Relaxed structures: Fm-3m Cu(111) on C2/m Y2Si2O7(110)

9 cells of Cu(111) on 2 of Y2Si2O7(110), with [1-32] along [1-12]; the film is strained by +3.7% and +2.7% in the plane and −2.1% along its normal. The learned potential PET-MAD placed the film on the substrate, for up to three pairs of terminations. DFT then relaxed up to 6 Å on each side of the interface, with the rest of the substrate held and the rest of the film rigid, and the same atoms of each slab alone.

The strained slab of Fm-3m Cu(111) alone (Cu54), relaxed in r2SCAN+rVV10:
54
Lattice="4.0185 5.6056 0 -5.4169 5.6056 0 0 0 23.04" pbc="T T F"
Cu -0.812 2.549 6.518
Cu 1.732 3.172 6.518
Cu -2.619 4.418 6.518
Cu -0.075 5.04 6.518
Cu 2.469 5.663 6.519
Cu -4.424 6.287 6.518
Cu -1.88 6.909 6.518
Cu 0.664 7.531 6.518
Cu -1.14 9.401 6.518
Cu -0.457 1.086 8.5
Cu -2.263 2.954 8.5
Cu 0.281 3.577 8.5
Cu 2.824 4.2 8.5
Cu -4.069 4.824 8.5
Cu -1.525 5.445 8.5
Cu 1.018 6.068 8.5
Cu -3.33 7.314 8.5
Cu -0.788 7.937 8.499
Cu 0.645 2.123 10.51
Cu -1.161 3.992 10.51
Cu 1.382 4.615 10.51
Cu -2.967 5.861 10.51
Cu -0.424 6.484 10.51
Cu 2.12 7.106 10.51
Cu -2.229 8.352 10.51
Cu 0.314 8.975 10.51
Cu -1.492 10.844 10.51
Cu -0.799 2.524 12.515
Cu 1.744 3.147 12.515
Cu -2.605 4.392 12.515
Cu -0.061 5.015 12.515
Cu 2.482 5.638 12.515
Cu -4.41 6.261 12.515
Cu -1.867 6.884 12.515
Cu 0.676 7.507 12.515
Cu -1.129 9.375 12.515
Cu -0.439 1.068 14.509
Cu -2.244 2.936 14.509
Cu 0.299 3.559 14.509
Cu 2.842 4.182 14.509
Cu -4.05 4.805 14.509
Cu -1.507 5.428 14.509
Cu 1.037 6.05 14.509
Cu -3.312 7.296 14.509
Cu -0.769 7.919 14.509
Cu 0.656 2.097 16.488
Cu -1.15 3.966 16.488
Cu 1.394 4.589 16.488
Cu -2.955 5.834 16.488
Cu -0.412 6.457 16.488
Cu 2.131 7.08 16.488
Cu -2.218 8.326 16.488
Cu 0.326 8.949 16.488
Cu -1.48 10.817 16.488
